Relaxed point defects in BiSb7Te12 (C2/m)

Each is one defect in a periodic cell, named by the atoms that it adds and removes. Nearby atoms may have rearranged, and its site needn't be the most stable one. Unless it was free, the lattice is the bulk crystal's, which may come from another functional.

One interstitial Na atom (Bi8NaSb56Te96, charge +1), relaxed in r2SCAN+rVV10:
161
Lattice="0 17.1916 0 12.4053 8.5958 -10.3517 -4.9855 0 -20.6891" pbc="T T T"
Te 7.385 8.594 -30.994
Te 7.421 12.896 -31.024
Te 7.419 21.487 -31.022
Te 6.17 15.055 -27.363
Te 6.173 19.336 -27.362
Te 6.207 10.81 -27.298
Te 6.213 23.582 -27.299
Te 3.659 6.384 -24.416
Te 7.508 8.593 -24.416
Te 3.653 10.801 -24.414
Te 7.411 12.901 -24.379
Te 3.702 15.043 -24.356
Te 7.385 17.184 -24.371
Te 3.701 19.336 -24.354
Te 7.41 21.474 -24.378
Te -0.019 4.299 -24.345
Te -0.024 8.592 -24.35
Te -0.021 12.885 -24.345
Te 0.118 17.19 -24.293
Sb 1.221 6.443 -22.662
Bi 4.959 8.598 -22.695
Sb 8.678 10.749 -22.691
Sb 1.22 10.751 -22.659
Sb 4.925 12.888 -22.701
Sb 8.632 15.043 -22.686
Sb 8.632 19.339 -22.684
Sb 4.928 21.497 -22.701
Sb 8.678 23.637 -22.69
Sb -2.495 4.33 -22.644
Sb -2.471 8.597 -22.63
Sb -2.493 12.867 -22.649
Sb 1.259 15.004 -22.624
Sb 4.941 17.193 -22.635
Sb 1.257 19.383 -22.621
Bi -2.494 17.191 -22.482
Te 2.477 4.321 -20.666
Te -1.251 6.448 -20.671
Te -4.971 8.596 -20.692
Te 2.472 8.596 -20.679
Te -1.255 10.746 -20.67
Te 6.203 10.761 -20.688
Te 2.476 12.872 -20.669
Te 9.9 12.917 -20.719
Te 6.172 15.027 -20.7
Te 2.466 17.192 -20.664
Te 9.904 17.192 -20.71
Te 6.17 19.354 -20.698
Te 9.898 21.466 -20.723
Te 6.206 23.626 -20.69
Te -1.239 2.189 -20.637
Te -1.235 15.006 -20.64
Sb 7.435 8.596 -18.753
Sb -3.739 2.166 -18.679
Sb -3.755 6.45 -18.7
Sb 3.744 6.449 -18.704
Bi -0.018 8.597 -18.66
Sb -3.755 10.74 -18.701
Sb 3.744 10.746 -18.702
Sb 7.451 12.9 -18.687
Sb -3.738 15.022 -18.681
Sb 3.698 15.039 -18.697
Sb -0.021 17.192 -18.699
Bi 7.416 17.191 -18.693
Sb 3.698 19.343 -18.698
Sb 7.447 21.483 -18.687
Sb 0.024 4.325 -18.637
Sb 0.023 12.868 -18.632
Te -2.498 4.303 -16.999
Te -2.582 8.599 -16.962
Te 4.991 8.604 -17.018
Te 8.674 10.745 -17.031
Te -2.498 12.895 -16.998
Te 4.965 12.888 -17.01
Te 1.227 15.049 -16.989
Te 8.722 14.987 -16.974
Te -2.492 17.195 -17.004
Te 4.868 17.195 -16.971
Te 1.227 19.345 -16.991
Te 8.718 19.405 -16.972
Te 4.966 21.506 -17.011
Te 8.673 23.643 -17.035
Te 1.294 6.406 -16.941
Te 1.291 10.797 -16.936
Te -1.32 6.395 -14.1
Te 2.554 8.592 -14.075
Te -1.324 10.786 -14.095
Te 6.169 14.978 -14.089
Te 10.051 17.189 -14.092
Te 6.163 19.398 -14.088
Te -1.256 2.144 -14.047
Te 2.468 4.297 -14.038
Te 6.203 6.451 -14.026
Te 9.902 8.59 -13.988
Te 6.206 10.732 -14.024
Te 2.469 12.89 -14.038
Te 9.922 12.874 -14.014
Te -1.256 15.039 -14.046
Te 2.464 17.189 -14.032
Te 9.922 21.502 -14.015
Sb -0.052 4.325 -12.403
Bi -0.011 8.595 -12.377
Sb -0.054 12.867 -12.399
Sb 7.419 12.898 -12.362
Sb 3.709 15.026 -12.357
Bi 7.502 17.192 -12.398
Sb 3.707 19.361 -12.354
Sb 7.414 21.485 -12.36
Sb 3.727 6.452 -12.335
Sb 7.435 8.596 -12.295
Sb 3.725 10.742 -12.336
Sb 11.095 10.754 -12.265
Sb 11.208 15.037 -12.344
Sb -0.008 17.192 -12.338
Sb 11.207 19.351 -12.347
Sb 11.094 23.631 -12.269
Te -2.496 0.001 -10.373
Te 1.205 2.186 -10.395
Te 4.957 4.301 -10.364
Te 1.226 6.446 -10.366
Te 1.222 10.744 -10.365
Te 4.954 12.892 -10.364
Te 1.208 15.003 -10.4
Te 8.721 15.028 -10.366
Te 4.991 17.194 -10.393
Te 8.718 19.356 -10.364
Te 8.642 6.431 -10.333
Te 4.941 8.595 -10.344
Te 8.641 10.758 -10.332
Bi 2.463 17.192 -8.553
Sb -1.29 2.19 -8.413
Sb 2.463 4.325 -8.386
Sb -1.25 6.441 -8.377
Sb 6.154 6.437 -8.351
Sb 2.442 8.595 -8.406
Sb -1.25 10.749 -8.375
Sb 6.153 10.751 -8.355
Sb 2.466 12.863 -8.391
Sb -1.288 15.001 -8.416
Sb 6.267 15.034 -8.434
Sb 9.927 17.191 -8.403
Sb 6.267 19.348 -8.429
Bi 9.86 8.594 -8.301
Sb 9.943 12.889 -8.337
Sb 9.946 21.495 -8.337
Te -0.009 4.307 -6.692
Te 3.678 6.456 -6.676
Te -0.005 8.601 -6.686
Te 3.681 10.742 -6.677
Te -0.01 12.894 -6.693
Te 7.44 12.914 -6.686
Te 3.798 14.934 -6.744
Te -0.152 17.194 -6.745
Te 7.459 17.197 -6.709
Te 3.796 19.454 -6.736
Te 7.439 21.479 -6.683
Te 7.311 8.599 -6.608
Na 2.473 17.19 -5.173
Te 1.275 6.45 -3.669
Te 1.278 10.736 -3.669
Te 1.157 2.259 -3.602
Te 1.16 14.927 -3.61

One interstitial P atom (Bi4PSb28Te48, charge -3), relaxed in r2SCAN+rVV10:
81
Lattice="-2.4927 8.5958 -10.3445 -2.4927 -8.5958 -10.3445 -14.898 0 0.0072" pbc="T T T"
Sb -15.02 -0.031 -18.811
Bi -7.475 0.08 -18.658
Te -13.723 -2.143 -17.079
Te -17.421 -0.003 -17.061
Te -13.738 2.036 -17.116
Te -6.196 -2.197 -16.984
Te -10.102 -0.053 -17.04
Te -6.164 2.228 -16.888
Te -12.41 -4.28 -14.058
Te -8.664 -2.205 -14.132
Te -4.849 0.002 -14.097
Te -12.507 4.211 -14.07
Te -4.941 -4.299 -14.05
Te -16.105 -2.133 -14.045
Te -12.428 -0.005 -14.033
Te -16.16 2.107 -14.016
Te -8.708 2.253 -14.039
Te -4.958 4.29 -13.969
Sb -11.147 -6.395 -12.373
Sb -7.456 -4.265 -12.351
Sb -11.175 -2.153 -12.435
Bi -7.411 -0.019 -12.36
Sb -14.924 4.273 -12.381
Sb -11.23 6.446 -12.448
Sb -3.758 -6.408 -12.319
Sb -14.983 -4.274 -12.328
Sb -3.748 -2.154 -12.347
Sb -14.96 -0.03 -12.252
Sb -11.186 2.108 -12.328
Sb -3.724 2.121 -12.32
Sb -3.743 6.433 -12.317
Sb -7.472 4.257 -12.23
Te -6.171 -2.17 -10.483
Te -10.069 4.397 -10.49
Te -13.67 -6.407 -10.365
Te -17.382 -4.252 -10.356
Te -9.889 -4.31 -10.427
Te -13.526 -2.166 -10.447
Te -9.883 0.004 -10.407
Te -13.686 2.13 -10.359
Te -13.736 6.425 -10.411
Te -2.508 -8.563 -10.343
Te -6.201 -6.356 -10.32
Te -2.504 -0.042 -10.342
Te -6.194 2.108 -10.317
Te -2.508 4.267 -10.337
Te -6.198 6.447 -10.302
Sb -8.834 -6.617 -8.583
Sb -8.79 2.326 -8.55
Sb -16.168 -6.382 -8.394
Sb -15.934 -2.145 -8.441
Bi -12.312 -0.018 -8.369
Sb -16.2 2.099 -8.365
Sb -12.489 4.324 -8.403
Sb -16.171 6.44 -8.404
Sb -8.724 6.446 -8.411
Sb -12.302 -4.296 -8.349
Sb -4.944 4.258 -8.323
Sb -5.037 -4.041 -7.963
Sb -8.411 -2.263 -8.044
Sb -5.173 -0.238 -8.005
Te -7.763 -4.858 -6.694
Te -14.792 -4.323 -6.721
P -6.252 -2.175 -6.688
Te -14.874 0.009 -6.668
Te -7.723 0.532 -6.68
Te -11.198 2.296 -6.714
Te -14.938 4.312 -6.706
Te -7.518 4.363 -6.736
Te -11.119 -2.228 -6.56
Te -3.148 -2.148 -6.585
Te -3.725 2.139 -6.607
Te -9.917 0.062 -3.793
Te -13.72 -2.208 -3.73
Te -6.157 2.124 -3.671
Te -13.714 2.245 -3.724
Te -2.48 0.019 -3.623
Te -6.147 -2.12 -3.546
Bi -12.401 0.021 -2.039
Sb -4.944 0.052 -1.847
Te -7.581 -0.111 -0.165

One interstitial P atom (Bi4PSb28Te48, charge -1), loosely relaxed in r2SCAN+rVV10:
81
Lattice="-2.4927 8.5958 -10.3445 -2.4927 -8.5958 -10.3445 -14.898 0 0.0072" pbc="T T T"
Sb -14.947 -0.002 -18.774
Bi -7.437 -0.057 -18.676
Te -13.705 -2.139 -17.061
Te -6.175 -2.266 -16.965
Te -17.388 -0.023 -17.039
Te -10.045 -0.029 -16.99
Te -13.691 2.106 -17.043
Te -6.142 2.148 -16.964
Te -12.387 -4.299 -14.06
Te -8.685 -2.253 -14.063
Te -4.861 -0.018 -14.071
Te -8.709 2.184 -14.051
Te -4.946 -4.326 -14.02
Te -16.098 -2.148 -14.049
Te -12.414 -0.012 -14.031
Te -16.153 2.116 -14.013
Te -12.424 4.256 -14.05
Te -4.962 4.271 -13.988
Sb -3.723 -6.462 -12.358
Sb -14.904 -4.316 -12.407
Sb -11.174 -2.175 -12.372
Sb -3.682 -2.176 -12.355
Sb -14.938 4.278 -12.374
Sb -11.202 6.469 -12.413
Sb -11.147 -6.456 -12.343
Sb -7.425 -4.3 -12.276
Sb -14.915 -0.017 -12.272
Bi -7.426 -0.028 -12.346
Sb -11.214 2.136 -12.342
Sb -3.724 2.106 -12.308
Sb -7.476 4.232 -12.284
Sb -3.737 6.398 -12.327
Te -13.658 -6.432 -10.364
Te -9.958 -4.379 -10.432
Te -17.352 -4.322 -10.361
Te -13.626 -2.184 -10.393
Te -6.124 -2.201 -10.359
Te -17.358 -0.037 -10.356
Te -13.685 2.146 -10.369
Te -10.025 4.388 -10.443
Te -13.689 6.449 -10.392
Te -6.185 -6.466 -10.326
Te -9.899 -0.02 -10.329
Te -6.206 2.087 -10.297
Te -17.382 4.266 -10.34
Te -6.198 6.387 -10.339
Te -2.495 8.58 -10.347
Sb -8.802 2.321 -8.506
Sb -16.096 -6.474 -8.404
Sb -8.709 -6.519 -8.404
Sb -4.886 -4.415 -8.358
Sb -8.618 -2.275 -8.383
Sb -16.073 -2.19 -8.395
Bi -12.421 -0.015 -8.378
Sb -12.49 4.325 -8.381
Sb -16.143 6.419 -8.396
Sb -8.746 6.5 -8.415
Sb -12.36 -4.305 -8.349
Sb -5.041 -0.299 -8.304
Sb -16.209 2.101 -8.321
Sb -4.935 4.218 -8.323
P -6.941 -1.177 -6.752
Te -7.52 4.432 -6.759
Te -7.477 -4.461 -6.719
Te -14.863 -4.348 -6.693
Te -3.576 -2.272 -6.693
Te -3.741 2.082 -6.655
Te -11.241 2.283 -6.729
Te -14.932 4.304 -6.686
Te -11.087 -2.208 -6.639
Te -14.98 -0.038 -6.631
Te -7.655 1.094 -6.198
Te -9.917 -0.001 -3.777
Te -13.689 2.207 -3.753
Te -13.697 -2.23 -3.744
Te -2.474 -0.033 -3.664
Te -6.125 -2.166 -3.626
Te -6.068 2.199 -3.551
Bi -12.392 -0.036 -2.035
Sb -4.915 -0.074 -1.892
Te -7.495 -0.013 -0.085

One interstitial P atom (Bi4PSb28Te48, charge +1), relaxed in r2SCAN+rVV10:
81
Lattice="-2.4927 8.5958 -10.3445 -2.4927 -8.5958 -10.3445 -14.898 0 0.0072" pbc="T T T"
Bi -7.502 -0.004 -18.808
Sb -14.893 0.002 -18.687
Te -6.212 -2.388 -17.129
Te -6.218 2.379 -17.123
Te -13.663 -2.143 -16.985
Te -17.34 -0.008 -17.008
Te -10.004 -0.005 -16.983
Te -13.663 2.136 -16.983
Te -5.575 -0.007 -15.457
Te -8.778 -2.27 -14.077
Te -8.782 2.278 -14.088
Te -12.408 -4.292 -13.998
Te -4.938 -4.256 -13.998
Te -16.142 -2.106 -13.971
Te -12.42 0 -13.968
Te -16.138 2.116 -13.971
Te -12.407 4.301 -13.996
Te -4.94 4.262 -14
P -4.854 0.007 -13.105
Sb -7.484 -4.275 -12.363
Bi -7.554 0.009 -12.411
Sb -7.486 4.274 -12.374
Sb -11.146 -6.448 -12.305
Sb -3.714 -6.446 -12.344
Sb -14.914 -4.316 -12.34
Sb -11.23 -2.183 -12.281
Sb -11.235 2.181 -12.284
Sb -14.914 4.315 -12.335
Sb -11.144 6.447 -12.301
Sb -3.715 6.445 -12.344
Sb -3.644 -2.196 -12.227
Sb -14.89 0.001 -12.238
Sb -3.641 2.204 -12.215
Te -13.601 -6.435 -10.354
Te -6.22 -6.422 -10.358
Te -13.596 6.435 -10.354
Te -6.222 6.42 -10.359
Te -17.344 -4.34 -10.301
Te -9.928 -4.295 -10.325
Te -13.673 -2.184 -10.311
Te -6.241 -2.095 -10.286
Te -17.356 -0.004 -10.259
Te -9.962 -0.001 -10.314
Te -6.223 2.093 -10.289
Te -13.672 2.181 -10.314
Te -17.349 4.336 -10.306
Te -9.926 4.293 -10.327
Sb -5.058 -4.162 -8.48
Sb -5.054 4.17 -8.474
Sb -16.065 -6.432 -8.396
Sb -16.059 6.428 -8.392
Sb -8.705 -6.446 -8.348
Sb -12.379 -4.292 -8.299
Sb -16.166 -2.161 -8.297
Sb -8.734 -2.138 -8.343
Bi -12.466 -0.003 -8.326
Sb -4.997 0 -8.318
Sb -8.73 2.144 -8.346
Sb -16.162 2.163 -8.296
Sb -12.371 4.292 -8.302
Sb -8.706 6.449 -8.348
Te -7.464 -4.266 -6.697
Te -3.773 -2.172 -6.662
Te -3.769 2.16 -6.663
Te -7.464 4.262 -6.695
Te -14.887 -4.343 -6.642
Te -11.174 -2.203 -6.583
Te -15.012 -0.003 -6.583
Te -7.481 -0.002 -6.636
Te -11.164 2.191 -6.588
Te -14.88 4.334 -6.642
Te -13.66 -2.205 -3.712
Te -6.136 -2.16 -3.668
Te -9.779 0.002 -3.709
Te -2.46 0.003 -3.67
Te -13.658 2.212 -3.717
Te -6.134 2.167 -3.665
Bi -12.354 -0.001 -2.003
Sb -4.954 0 -1.962
Te -14.86 -0.003 -0.022
Te -7.421 0.001 -0.009

One interstitial P atom (Bi4PSb28Te48, charge -2, atomic moments summing to 0.6 μB), relaxed in r2SCAN+rVV10:
81
Lattice="-2.4927 8.5958 -10.3445 -2.4927 -8.5958 -10.3445 -14.898 0 0.0072" pbc="T T T"
Sb -15.02 -0.029 -18.803
Bi -7.48 0.065 -18.667
Te -13.724 -2.138 -17.065
Te -17.419 0.003 -17.056
Te -13.744 2.036 -17.104
Te -6.195 -2.201 -16.981
Te -10.098 -0.047 -17.035
Te -6.178 2.233 -16.887
Te -12.414 -4.282 -14.057
Te -4.944 -4.303 -14.06
Te -8.686 -2.208 -14.132
Te -4.856 0.009 -14.106
Te -12.499 4.205 -14.07
Te -16.108 -2.129 -14.049
Te -12.429 -0.004 -14.033
Te -16.15 2.114 -14.023
Te -8.711 2.248 -14.036
Te -4.947 4.289 -13.979
Sb -11.222 6.446 -12.476
Sb -11.144 -6.402 -12.364
Sb -7.457 -4.256 -12.354
Sb -11.189 -2.156 -12.434
Sb -3.748 -2.155 -12.36
Bi -7.412 -0.03 -12.357
Sb -14.923 4.28 -12.384
Sb -3.747 -6.409 -12.332
Sb -14.984 -4.274 -12.331
Sb -14.958 -0.028 -12.256
Sb -11.18 2.105 -12.32
Sb -3.713 2.124 -12.338
Sb -3.737 6.432 -12.315
Sb -7.455 4.239 -12.248
Te -6.172 -2.173 -10.48
Te -10.05 4.401 -10.499
Te -13.671 -6.401 -10.356
Te -9.886 -4.3 -10.414
Te -2.498 -4.252 -10.362
Te -13.536 -2.165 -10.438
Te -9.879 -0.003 -10.391
Te -13.685 2.13 -10.352
Te -13.714 6.427 -10.419
Te -2.5 -8.565 -10.344
Te -6.222 -6.376 -10.324
Te -2.512 -0.041 -10.342
Te -6.205 2.121 -10.322
Te -2.499 4.268 -10.335
Te -6.19 6.447 -10.309
Sb -8.851 -6.618 -8.576
Sb -8.805 2.331 -8.556
Sb -15.95 -2.144 -8.454
Sb -16.164 -6.378 -8.392
Bi -12.323 -0.011 -8.369
Sb -16.197 2.095 -8.362
Sb -12.487 4.326 -8.396
Sb -16.171 6.438 -8.393
Sb -8.732 6.445 -8.39
Sb -12.309 -4.3 -8.344
Sb -4.948 4.268 -8.334
Sb -8.437 -2.263 -8.024
Sb -5.174 -0.222 -7.997
Sb -5.034 -4.058 -7.941
Te -7.779 -4.852 -6.686
Te -14.799 -4.313 -6.716
P -6.239 -2.166 -6.658
Te -14.879 -0.004 -6.667
Te -7.738 0.526 -6.683
Te -11.2 2.295 -6.708
Te -14.932 4.306 -6.697
Te -7.514 4.354 -6.734
Te -11.104 -2.224 -6.563
Te -3.149 -2.156 -6.562
Te -3.743 2.129 -6.612
Te -9.913 0.071 -3.791
Te -13.701 -2.206 -3.738
Te -6.163 2.121 -3.67
Te -13.709 2.241 -3.727
Te -6.129 -2.122 -3.607
Te -2.463 0.021 -3.63
Bi -12.401 0.018 -2.036
Sb -4.927 0.068 -1.868
Te -7.559 -0.108 -0.173

One interstitial P atom (Bi4PSb28Te48, atomic moments summing to 0.6 μB), relaxed in r2SCAN+rVV10:
81
Lattice="-2.4927 8.5958 -10.3445 -2.4927 -8.5958 -10.3445 -14.898 0 0.0072" pbc="T T T"
Sb -14.944 -0.003 -18.759
Bi -7.455 -0.052 -18.659
Te -13.715 -2.144 -17.051
Te -6.185 -2.271 -16.963
Te -17.393 -0.026 -17.035
Te -10.058 -0.022 -16.977
Te -13.685 2.116 -17.038
Te -6.144 2.159 -16.965
Te -12.385 -4.3 -14.054
Te -8.692 -2.267 -14.075
Te -16.102 -2.151 -14.054
Te -4.858 -0.019 -14.083
Te -8.715 2.192 -14.056
Te -4.939 -4.332 -14.032
Te -12.408 -0.009 -14.032
Te -16.144 2.123 -14.017
Te -12.43 4.256 -14.042
Te -4.971 4.271 -13.998
Sb -3.722 -6.465 -12.359
Sb -14.898 -4.324 -12.4
Sb -11.169 -2.177 -12.368
Sb -3.669 -2.186 -12.384
Bi -7.426 -0.041 -12.363
Sb -14.943 4.281 -12.361
Sb -11.207 6.446 -12.403
Sb -11.152 -6.444 -12.322
Sb -7.414 -4.305 -12.293
Sb -14.893 -0.021 -12.288
Sb -11.2 2.129 -12.341
Sb -3.714 2.106 -12.331
Sb -7.476 4.242 -12.297
Sb -3.741 6.393 -12.338
Te -13.646 -6.424 -10.367
Te -9.935 -4.352 -10.422
Te -17.35 -4.329 -10.371
Te -13.623 -2.182 -10.4
Te -6.127 -2.202 -10.363
Te -17.344 -0.044 -10.374
Te -13.69 2.134 -10.363
Te -10.014 4.38 -10.431
Te -13.691 6.452 -10.377
Te -6.184 -6.47 -10.333
Te -9.901 -0.021 -10.345
Te -6.213 2.08 -10.281
Te -2.493 4.262 -10.349
Te -6.2 6.385 -10.328
Te -2.514 8.581 -10.337
Sb -8.827 2.319 -8.537
Sb -16.099 -6.47 -8.392
Sb -8.714 -6.506 -8.41
Sb -4.875 -4.395 -8.369
Sb -8.549 -2.255 -8.392
Sb -16.064 -2.198 -8.396
Sb -4.949 -0.212 -8.361
Bi -12.41 -0.03 -8.362
Sb -16.189 2.094 -8.361
Sb -12.496 4.329 -8.381
Sb -16.152 6.414 -8.389
Sb -8.738 6.502 -8.404
Sb -12.349 -4.293 -8.336
Sb -4.954 4.232 -8.336
P -6.86 -1.1 -6.751
Te -7.515 4.399 -6.757
Te -7.45 -4.438 -6.723
Te -14.864 -4.341 -6.687
Te -3.575 -2.254 -6.71
Te -3.786 2.062 -6.661
Te -11.255 2.289 -6.719
Te -14.942 4.287 -6.686
Te -11.065 -2.212 -6.636
Te -14.977 -0.045 -6.638
Te -7.855 1.015 -6.131
Te -13.699 -2.223 -3.733
Te -9.942 -0.016 -3.73
Te -2.475 -0.037 -3.666
Te -13.683 2.194 -3.748
Te -6.137 -2.182 -3.635
Te -6.065 2.161 -3.573
Bi -12.437 -0.026 -1.988
Sb -4.91 -0.063 -1.896
Te -7.483 -0.007 -0.066

One interstitial Ni atom (Bi4NiSb28Te48, charge +2), loosely relaxed in r2SCAN+rVV10:
81
Lattice="-2.4927 8.5958 -10.3445 -2.4927 -8.5958 -10.3445 -14.898 0 0.0072" pbc="T T T"
Te -12.436 0.002 -20.667
Te -4.986 0 -20.677
Sb -14.944 0.002 -18.699
Bi -7.501 0.001 -18.685
Te -13.721 -2.156 -17.022
Te -17.418 -0.001 -16.997
Te -10.057 -0.002 -16.968
Te -13.721 2.158 -17.023
Te -6.202 -2.205 -16.949
Te -6.197 2.201 -16.95
Te -8.723 -2.194 -14.086
Te -4.875 0.002 -14.07
Te -8.718 2.197 -14.089
Te -12.403 -4.275 -14.027
Te -4.958 -4.309 -14.041
Te -16.132 -2.13 -14.014
Te -12.422 0.004 -14.031
Te -16.134 2.139 -14.015
Te -12.404 4.278 -14.028
Te -4.957 4.311 -14.042
Sb -7.47 -4.286 -12.394
Sb -7.466 4.284 -12.396
Sb -11.128 -6.374 -12.342
Sb -3.766 -6.44 -12.323
Sb -14.93 -4.274 -12.338
Sb -3.724 -2.16 -12.336
Sb -11.182 -2.13 -12.339
Sb -14.892 0.003 -12.291
Bi -7.433 -0.001 -12.342
Sb -11.181 2.129 -12.34
Sb -3.724 2.154 -12.334
Sb -14.935 4.272 -12.334
Sb -11.132 6.369 -12.344
Sb -3.763 6.437 -12.324
Te -6.229 -6.423 -10.35
Te -9.934 -4.295 -10.365
Te -13.667 -2.148 -10.358
Te -17.381 0 -10.352
Te -13.664 2.15 -10.356
Te -9.931 4.298 -10.363
Te -13.658 -6.431 -10.316
Te -17.382 -4.298 -10.342
Te -6.201 -2.17 -10.333
Te -9.944 0 -10.34
Te -6.202 2.171 -10.333
Te -17.383 4.299 -10.342
Te -13.659 6.436 -10.313
Te -6.231 6.424 -10.349
Sb -8.728 -6.455 -8.358
Sb -12.457 -4.368 -8.44
Sb -16.139 -2.145 -8.351
Sb -4.945 0.001 -8.437
Sb -16.138 2.15 -8.351
Sb -12.457 4.377 -8.439
Sb -8.729 6.46 -8.361
Sb -16.158 -6.438 -8.344
Sb -4.942 -4.291 -8.308
Sb -8.674 -2.169 -8.33
Sb -8.685 2.169 -8.332
Sb -4.949 4.295 -8.309
Sb -16.161 6.444 -8.339
Bi -12.367 0.001 -8.232
Te -14.901 -4.308 -6.68
Te -7.447 -4.292 -6.657
Te -3.736 -2.122 -6.672
Te -3.741 2.12 -6.676
Te -14.9 4.308 -6.678
Te -7.456 4.289 -6.66
Te -14.99 -0.003 -6.607
Te -7.497 -0.003 -6.627
Te -11.088 -2.259 -6.527
Te -11.093 2.257 -6.53
Ni -10.053 0.002 -6.18
Te -13.706 -2.219 -3.73
Te -6.187 -2.138 -3.689
Te -9.875 -0.001 -3.705
Te -2.497 0.003 -3.665
Te -6.183 2.144 -3.688
Te -13.704 2.223 -3.733
Bi -12.492 0 -2.061
Sb -4.949 0 -1.919

One interstitial Ni atom (Bi4NiSb28Te48, charge +4), relaxed in r2SCAN+rVV10:
81
Lattice="-2.4927 8.5958 -10.3445 -2.4927 -8.5958 -10.3445 -14.898 0 0.0072" pbc="T T T"
Te -12.402 0.026 -20.622
Sb -14.953 -0.007 -18.735
Bi -7.492 0.005 -18.642
Te -6.18 -2.205 -16.96
Te -13.715 -2.138 -16.973
Te -17.427 -0.001 -17.02
Te -13.682 2.129 -17.008
Te -6.225 2.28 -16.964
Te -10.045 -0.019 -16.93
Te -4.966 -4.308 -14.058
Te -8.74 -2.187 -14.075
Te -16.121 -2.143 -14.05
Te -4.868 -0.02 -14.102
Te -8.684 2.347 -14.11
Te -5.163 4.335 -14.115
Te -12.404 -4.295 -14.005
Te -12.407 0.017 -13.999
Te -16.145 2.139 -14.031
Te -12.419 4.291 -14.008
Sb -3.726 -6.432 -12.374
Sb -14.926 -4.31 -12.396
Sb -7.47 -4.282 -12.376
Sb -3.695 -2.176 -12.374
Bi -7.41 0.015 -12.403
Sb -14.995 4.3 -12.357
Sb -11.215 6.424 -12.361
Sb -11.157 -6.436 -12.295
Sb -11.171 -2.166 -12.318
Sb -14.881 -0.009 -12.294
Sb -3.711 2.067 -12.341
Sb -11.241 2.185 -12.311
Sb -3.788 6.501 -12.346
Sb -7.481 4.33 -12.208
Te -6.226 -6.457 -10.388
Te -17.381 -4.315 -10.379
Te -6.214 -2.144 -10.378
Te -2.531 0.026 -10.417
Te -13.67 2.149 -10.362
Te -13.652 -6.442 -10.339
Te -9.922 -4.301 -10.346
Te -13.712 -2.165 -10.334
Te -9.9 -0.05 -10.275
Te -6.198 2.128 -10.295
Te -9.956 4.296 -10.304
Te -2.515 4.294 -10.346
Te -13.631 6.429 -10.341
Te -6.234 6.446 -10.312
Sb -4.958 -4.307 -8.473
Sb -16.112 -6.445 -8.356
Sb -5.045 0.038 -8.357
Sb -16.192 2.152 -8.36
Sb -16.156 6.422 -8.377
Sb -8.71 -6.532 -8.35
Sb -12.347 -4.3 -8.328
Sb -16.117 -2.193 -8.337
Sb -8.662 -2.091 -8.338
Bi -12.441 -0.002 -8.336
Sb -8.719 2.178 -8.332
Sb -12.409 4.293 -8.285
Sb -4.97 4.316 -8.313
Sb -8.736 6.432 -8.295
Te -14.921 -4.315 -6.679
Te -3.763 2.119 -6.659
Te -14.933 4.283 -6.673
Te -7.266 -4.297 -6.559
Te -3.822 -2.281 -6.625
Te -11.12 -2.217 -6.611
Te -15.025 -0.031 -6.632
Te -7.458 0.016 -6.631
Te -11.156 2.19 -6.588
Te -7.468 4.281 -6.63
Ni -4.985 -4.215 -5.163
Te -13.679 2.188 -3.755
Te -13.731 -2.209 -3.72
Te -6.14 -2.225 -3.684
Te -9.815 -0.016 -3.709
Te -2.495 0.017 -3.721
Te -6.192 2.135 -3.689
Bi -12.397 -0.004 -2.006
Sb -4.922 0.051 -1.998
Te -0.033 -0.044 -0.058

One interstitial Ni atom (Bi4NiSb28Te48, charge +1, atomic moments summing to 0.8 μB), loosely relaxed in r2SCAN+rVV10:
81
Lattice="-2.4927 8.5958 -10.3445 -2.4927 -8.5958 -10.3445 -14.898 0 0.0072" pbc="T T T"
Te -12.439 0.002 -20.673
Te -4.986 0.001 -20.682
Sb -14.937 0.003 -18.709
Bi -7.497 0 -18.69
Te -13.718 -2.157 -17.027
Te -6.201 -2.21 -16.955
Te -17.414 0 -17.01
Te -10.056 -0.005 -16.974
Te -13.719 2.16 -17.028
Te -6.198 2.203 -16.957
Te -8.717 -2.194 -14.082
Te -4.873 0.004 -14.062
Te -8.712 2.199 -14.082
Te -12.402 -4.263 -14.015
Te -4.955 -4.307 -14.031
Te -16.132 -2.135 -14.01
Te -12.421 0.003 -14.022
Te -16.132 2.144 -14.009
Te -12.402 4.27 -14.013
Te -4.956 4.312 -14.032
Sb -7.472 -4.285 -12.384
Sb -7.47 4.284 -12.385
Sb -11.134 -6.378 -12.339
Sb -3.76 -6.438 -12.317
Sb -14.928 -4.274 -12.326
Sb -3.723 -2.157 -12.331
Sb -11.181 -2.13 -12.325
Sb -14.898 0.001 -12.291
Bi -7.436 -0.001 -12.339
Sb -11.181 2.128 -12.325
Sb -3.723 2.155 -12.329
Sb -14.932 4.274 -12.321
Sb -11.137 6.375 -12.336
Sb -3.757 6.436 -12.316
Te -6.228 -6.426 -10.351
Te -9.936 -4.301 -10.362
Te -13.663 -2.144 -10.356
Te -17.378 0.001 -10.351
Te -13.661 2.146 -10.353
Te -9.934 4.301 -10.361
Te -13.66 -6.436 -10.322
Te -17.382 -4.296 -10.341
Te -6.209 -2.168 -10.332
Te -9.941 -0.001 -10.334
Te -6.209 2.169 -10.333
Te -17.383 4.296 -10.339
Te -13.662 6.442 -10.32
Te -6.23 6.427 -10.348
Sb -8.724 -6.457 -8.364
Sb -16.156 -6.436 -8.355
Sb -12.455 -4.359 -8.446
Sb -16.139 -2.146 -8.354
Sb -4.945 0.002 -8.447
Sb -16.138 2.148 -8.354
Sb -12.455 4.371 -8.448
Sb -16.158 6.443 -8.35
Sb -8.726 6.458 -8.366
Sb -4.943 -4.294 -8.318
Sb -8.677 -2.171 -8.341
Sb -8.684 2.17 -8.34
Sb -4.948 4.295 -8.318
Bi -12.366 -0.001 -8.22
Te -14.906 -4.312 -6.684
Te -7.455 -4.295 -6.666
Te -3.738 -2.125 -6.68
Te -3.741 2.122 -6.681
Te -14.906 4.309 -6.684
Te -7.457 4.291 -6.665
Te -14.995 -0.005 -6.604
Te -7.497 -0.004 -6.64
Te -11.099 -2.273 -6.53
Te -11.106 2.272 -6.537
Ni -10.071 0.003 -6.206
Te -13.703 -2.222 -3.726
Te -6.184 -2.141 -3.68
Te -9.872 0 -3.71
Te -2.488 0.002 -3.655
Te -6.182 2.147 -3.682
Te -13.698 2.228 -3.727
Bi -12.485 0.001 -2.058
Sb -4.951 -0.001 -1.919
